Relaxed structures from a DFT study of SiBr3I adsorbed on Si-terminated TiSi(210) (axes b < c < a)

They can include metastable forms and reference structures, such as a clean host or a free molecule. Learned potentials proposed many of the starting structures, and made any amorphous part.

A slab (Br3ISi33Ti32), relaxed in rev-vdW-DF2 with the first 36 atoms held:
69
Lattice="10.9641 0 0 -4.5495 8.8918 0 0 0 27.5" pbc="T T F"
Si -0.157 1.901 6
Si 4.657 3.206 6
Si -2.432 6.347 6
Si 2.382 7.652 6
Ti 2.087 3.151 6.142
Ti 6.984 4.295 6.142
Ti -0.188 7.597 6.142
Ti 4.709 8.741 6.142
Ti 1.447 0.019 6.636
Ti 6.344 1.162 6.636
Ti -0.828 4.465 6.636
Ti 4.069 5.608 6.636
Si 3.774 1.107 6.778
Si 8.588 2.413 6.778
Si 1.499 5.553 6.778
Si 6.313 6.859 6.778
Si 8.401 0.67 8.426
Si 2.251 1.975 8.426
Si 6.126 5.116 8.426
Si -0.024 6.421 8.426
Ti -0.319 1.92 8.568
Ti 4.578 3.064 8.568
Ti -2.594 6.366 8.568
Ti 2.303 7.51 8.568
Ti 7.73 3.234 9.062
Ti 1.663 4.377 9.062
Ti 5.455 7.68 9.062
Ti -0.612 8.823 9.062
Si 6.182 1.181 9.204
Si -0.907 4.322 9.204
Si 3.907 5.627 9.204
Si -3.182 8.768 9.204
Si -0.155 0.744 10.852
Si 3.72 3.885 10.852
Si -2.43 5.19 10.852
Si 1.445 8.331 10.852
Ti 8.238 0.699 11.001
Ti 5.964 5.121 11.034
Ti -0.105 6.275 11.019
Ti 2.162 1.84 11.057
Ti 5.324 2.002 11.513
Ti -0.733 3.146 11.467
Ti 3.052 6.446 11.494
Ti -3.004 7.588 11.492
Si 5.377 7.554 11.619
Si -0.757 8.807 11.615
Si 7.638 3.12 11.65
Si 1.513 4.384 11.701
Ti -2.506 5.108 13.331
Si 3.875 8.342 13.312
Ti 1.302 8.403 13.339
Ti -0.247 0.627 13.41
Ti 3.601 3.923 13.369
Si 6.184 3.911 13.507
Si -0.952 7.177 13.475
Si 1.317 2.728 13.554
Ti 2.951 0.832 13.768
Ti 5.654 6.352 13.84
Ti 7.894 1.875 13.866
Si -0.953 3.235 14.042
Ti 0.631 5.271 14.048
Si -3.163 7.656 14.148
Si 5.232 1.852 14.198
Si 2.977 6.339 14.273
I 9.267 0.855 16.172
Si 3.749 7.221 16.389
Br 0.318 5.362 16.455
Br 5.792 6.083 16.581
Br 2.84 7.178 18.456

A slab (Br3ISi33Ti32), relaxed in rev-vdW-DF2 with the first 36 atoms held:
69
Lattice="10.9641 0 0 -4.5495 8.8918 0 0 0 27.5" pbc="T T F"
Si -0.157 1.901 6
Si 4.657 3.206 6
Si -2.432 6.347 6
Si 2.382 7.652 6
Ti 2.087 3.151 6.142
Ti 6.984 4.295 6.142
Ti -0.188 7.597 6.142
Ti 4.709 8.741 6.142
Ti 1.447 0.019 6.636
Ti 6.344 1.162 6.636
Ti -0.828 4.465 6.636
Ti 4.069 5.608 6.636
Si 3.774 1.107 6.778
Si 8.588 2.413 6.778
Si 1.499 5.553 6.778
Si 6.313 6.859 6.778
Si 8.401 0.67 8.426
Si 2.251 1.975 8.426
Si 6.126 5.116 8.426
Si -0.024 6.421 8.426
Ti -0.319 1.92 8.568
Ti 4.578 3.064 8.568
Ti -2.594 6.366 8.568
Ti 2.303 7.51 8.568
Ti 7.73 3.234 9.062
Ti 1.663 4.377 9.062
Ti 5.455 7.68 9.062
Ti -0.612 8.823 9.062
Si 6.182 1.181 9.204
Si -0.907 4.322 9.204
Si 3.907 5.627 9.204
Si -3.182 8.768 9.204
Si -0.155 0.744 10.852
Si 3.72 3.885 10.852
Si -2.43 5.19 10.852
Si 1.445 8.331 10.852
Ti 8.23 0.697 11.042
Ti 2.174 1.82 11.036
Ti 5.955 5.143 11.029
Ti -0.101 6.265 11.038
Ti 5.317 2 11.511
Ti -0.75 3.139 11.504
Ti 3.049 6.444 11.508
Ti -3.023 7.585 11.495
Si 7.619 3.142 11.63
Si 1.519 4.343 11.624
Si 5.348 7.578 11.647
Si -0.756 8.79 11.623
Ti -0.217 0.637 13.347
Ti 3.583 3.911 13.35
Ti -2.486 5.075 13.376
Ti 1.311 8.373 13.353
Si 1.312 2.719 13.523
Si 6.171 3.925 13.502
Si -0.965 7.174 13.519
Si 3.896 8.371 13.51
Ti 2.944 0.827 13.767
Ti 7.859 1.903 13.77
Ti 0.65 5.261 13.768
Ti 5.59 6.361 13.858
Si -3.205 7.656 14.141
Si 5.236 1.846 14.192
Si -0.929 3.157 14.169
Si 2.919 6.291 14.163
I 5.141 6.11 16.674
Br -2.124 5.043 16.869
Si 7.345 6.336 17.925
Br -2.919 8.449 17.923
Br 7.063 5.645 20.02

A slab (Br3ISi33Ti32), relaxed in rev-vdW-DF2 with the first 36 atoms held:
69
Lattice="10.9641 0 0 -4.5495 8.8918 0 0 0 27.5" pbc="T T F"
Si -0.157 1.901 6
Si 4.657 3.206 6
Si -2.432 6.347 6
Si 2.382 7.652 6
Ti 2.087 3.151 6.142
Ti 6.984 4.295 6.142
Ti -0.188 7.597 6.142
Ti 4.709 8.741 6.142
Ti 1.447 0.019 6.636
Ti 6.344 1.162 6.636
Ti -0.828 4.465 6.636
Ti 4.069 5.608 6.636
Si 3.774 1.107 6.778
Si 8.588 2.413 6.778
Si 1.499 5.553 6.778
Si 6.313 6.859 6.778
Si 8.401 0.67 8.426
Si 2.251 1.975 8.426
Si 6.126 5.116 8.426
Si -0.024 6.421 8.426
Ti -0.319 1.92 8.568
Ti 4.578 3.064 8.568
Ti -2.594 6.366 8.568
Ti 2.303 7.51 8.568
Ti 7.73 3.234 9.062
Ti 1.663 4.377 9.062
Ti 5.455 7.68 9.062
Ti -0.612 8.823 9.062
Si 6.182 1.181 9.204
Si -0.907 4.322 9.204
Si 3.907 5.627 9.204
Si -3.182 8.768 9.204
Si -0.155 0.744 10.852
Si 3.72 3.885 10.852
Si -2.43 5.19 10.852
Si 1.445 8.331 10.852
Ti 8.236 0.692 11.033
Ti 2.17 1.827 11.031
Ti 5.956 5.135 11.022
Ti -0.104 6.271 11.025
Ti 5.326 2.004 11.486
Ti -0.748 3.145 11.486
Ti 3.049 6.448 11.492
Ti -3.006 7.584 11.474
Si 7.63 3.125 11.639
Si 1.509 4.352 11.607
Si -0.754 8.801 11.627
Si 5.372 7.564 11.665
Ti 3.56 3.966 13.341
Ti -2.481 5.089 13.331
Si 3.917 8.347 13.442
Ti 1.318 8.402 13.402
Ti -0.21 0.633 13.451
Si 1.294 2.751 13.491
Si 6.166 3.943 13.467
Si -0.954 7.181 13.516
Ti 0.647 5.274 13.749
Ti 2.861 0.799 13.775
Ti 7.841 1.9 13.838
Ti 5.565 6.336 13.949
Si 5.063 1.933 14.084
Si -0.959 3.217 14.137
Si 2.912 6.316 14.149
Si -3.192 7.578 14.087
I 6.707 0.864 16.156
Br 0.108 0.827 16.34
Br 5.724 6.015 16.526
Si 5.032 8.225 17.6
Br 6.281 8.036 19.505

A slab (Br3ISi33Ti32), relaxed in rev-vdW-DF2 with the first 36 atoms held:
69
Lattice="10.9641 0 0 -4.5495 8.8918 0 0 0 27.5" pbc="T T F"
Si -0.157 1.901 6
Si 4.657 3.206 6
Si -2.432 6.347 6
Si 2.382 7.652 6
Ti 2.087 3.151 6.142
Ti 6.984 4.295 6.142
Ti -0.188 7.597 6.142
Ti 4.709 8.741 6.142
Ti 1.447 0.019 6.636
Ti 6.344 1.162 6.636
Ti -0.828 4.465 6.636
Ti 4.069 5.608 6.636
Si 3.774 1.107 6.778
Si 8.588 2.413 6.778
Si 1.499 5.553 6.778
Si 6.313 6.859 6.778
Si 8.401 0.67 8.426
Si 2.251 1.975 8.426
Si 6.126 5.116 8.426
Si -0.024 6.421 8.426
Ti -0.319 1.92 8.568
Ti 4.578 3.064 8.568
Ti -2.594 6.366 8.568
Ti 2.303 7.51 8.568
Ti 7.73 3.234 9.062
Ti 1.663 4.377 9.062
Ti 5.455 7.68 9.062
Ti -0.612 8.823 9.062
Si 6.182 1.181 9.204
Si -0.907 4.322 9.204
Si 3.907 5.627 9.204
Si -3.182 8.768 9.204
Si -0.155 0.744 10.852
Si 3.72 3.885 10.852
Si -2.43 5.19 10.852
Si 1.445 8.331 10.852
Ti 8.229 0.695 11.036
Ti 2.175 1.82 11.043
Ti 5.956 5.141 11.037
Ti -0.101 6.263 11.032
Ti 5.318 1.996 11.514
Ti -0.742 3.144 11.496
Ti 3.04 6.445 11.509
Ti -3.023 7.586 11.504
Si 7.622 3.137 11.626
Si 5.345 7.582 11.623
Si -0.753 8.784 11.626
Si 1.519 4.348 11.65
Ti -0.206 0.622 13.347
Ti 3.601 3.894 13.353
Ti -2.491 5.063 13.37
Ti 1.32 8.357 13.35
Si 1.317 2.711 13.524
Si 6.178 3.909 13.524
Si -0.963 7.156 13.506
Si 3.911 8.36 13.525
Ti 2.947 0.816 13.77
Ti 7.865 1.894 13.762
Ti 5.603 6.348 13.759
Ti 0.673 5.259 13.867
Si -0.934 3.144 14.139
Si 5.242 1.826 14.195
Si 3.003 6.264 14.168
Si -3.202 7.632 14.173
I 0.802 5.63 16.718
Br 7.963 4.951 16.954
Br -0.75 2.229 17.838
Si -1.066 4.427 17.931
Br -1.076 5.102 20.048

A slab (Br3ISi33Ti32), relaxed in rev-vdW-DF2 with the first 36 atoms held:
69
Lattice="10.9641 0 0 -4.5495 8.8918 0 0 0 27.5" pbc="T T F"
Si -0.157 1.901 6
Si 4.657 3.206 6
Si -2.432 6.347 6
Si 2.382 7.652 6
Ti 2.087 3.151 6.142
Ti 6.984 4.295 6.142
Ti -0.188 7.597 6.142
Ti 4.709 8.741 6.142
Ti 1.447 0.019 6.636
Ti 6.344 1.162 6.636
Ti -0.828 4.465 6.636
Ti 4.069 5.608 6.636
Si 3.774 1.107 6.778
Si 8.588 2.413 6.778
Si 1.499 5.553 6.778
Si 6.313 6.859 6.778
Si 8.401 0.67 8.426
Si 2.251 1.975 8.426
Si 6.126 5.116 8.426
Si -0.024 6.421 8.426
Ti -0.319 1.92 8.568
Ti 4.578 3.064 8.568
Ti -2.594 6.366 8.568
Ti 2.303 7.51 8.568
Ti 7.73 3.234 9.062
Ti 1.663 4.377 9.062
Ti 5.455 7.68 9.062
Ti -0.612 8.823 9.062
Si 6.182 1.181 9.204
Si -0.907 4.322 9.204
Si 3.907 5.627 9.204
Si -3.182 8.768 9.204
Si -0.155 0.744 10.852
Si 3.72 3.885 10.852
Si -2.43 5.19 10.852
Si 1.445 8.331 10.852
Ti 8.229 0.698 11.035
Ti 2.173 1.82 11.03
Ti 5.954 5.143 11.037
Ti -0.101 6.266 11.043
Ti 5.318 2 11.496
Ti -0.748 3.139 11.51
Ti 3.041 6.445 11.505
Ti -3.021 7.592 11.506
Si 7.619 3.137 11.624
Si 1.523 4.34 11.629
Si 5.343 7.583 11.625
Si -0.758 8.796 11.645
Ti -0.218 0.623 13.35
Ti 1.32 8.349 13.347
Ti 3.592 3.913 13.376
Ti -2.478 5.06 13.353
Si 1.312 2.71 13.505
Si 6.184 3.913 13.518
Si -0.965 7.155 13.51
Si 3.903 8.366 13.522
Ti 7.873 1.904 13.766
Ti 0.659 5.261 13.77
Ti 5.576 6.341 13.767
Ti 2.948 0.811 13.857
Si 5.262 1.818 14.143
Si -0.925 3.171 14.192
Si 2.946 6.297 14.171
Si -3.225 7.583 14.162
I 2.488 0.592 16.674
Br 3.781 4.221 16.875
Br 6.08 1.584 17.919
Si 3.956 2.252 17.927
Br 3.238 2.424 20.024
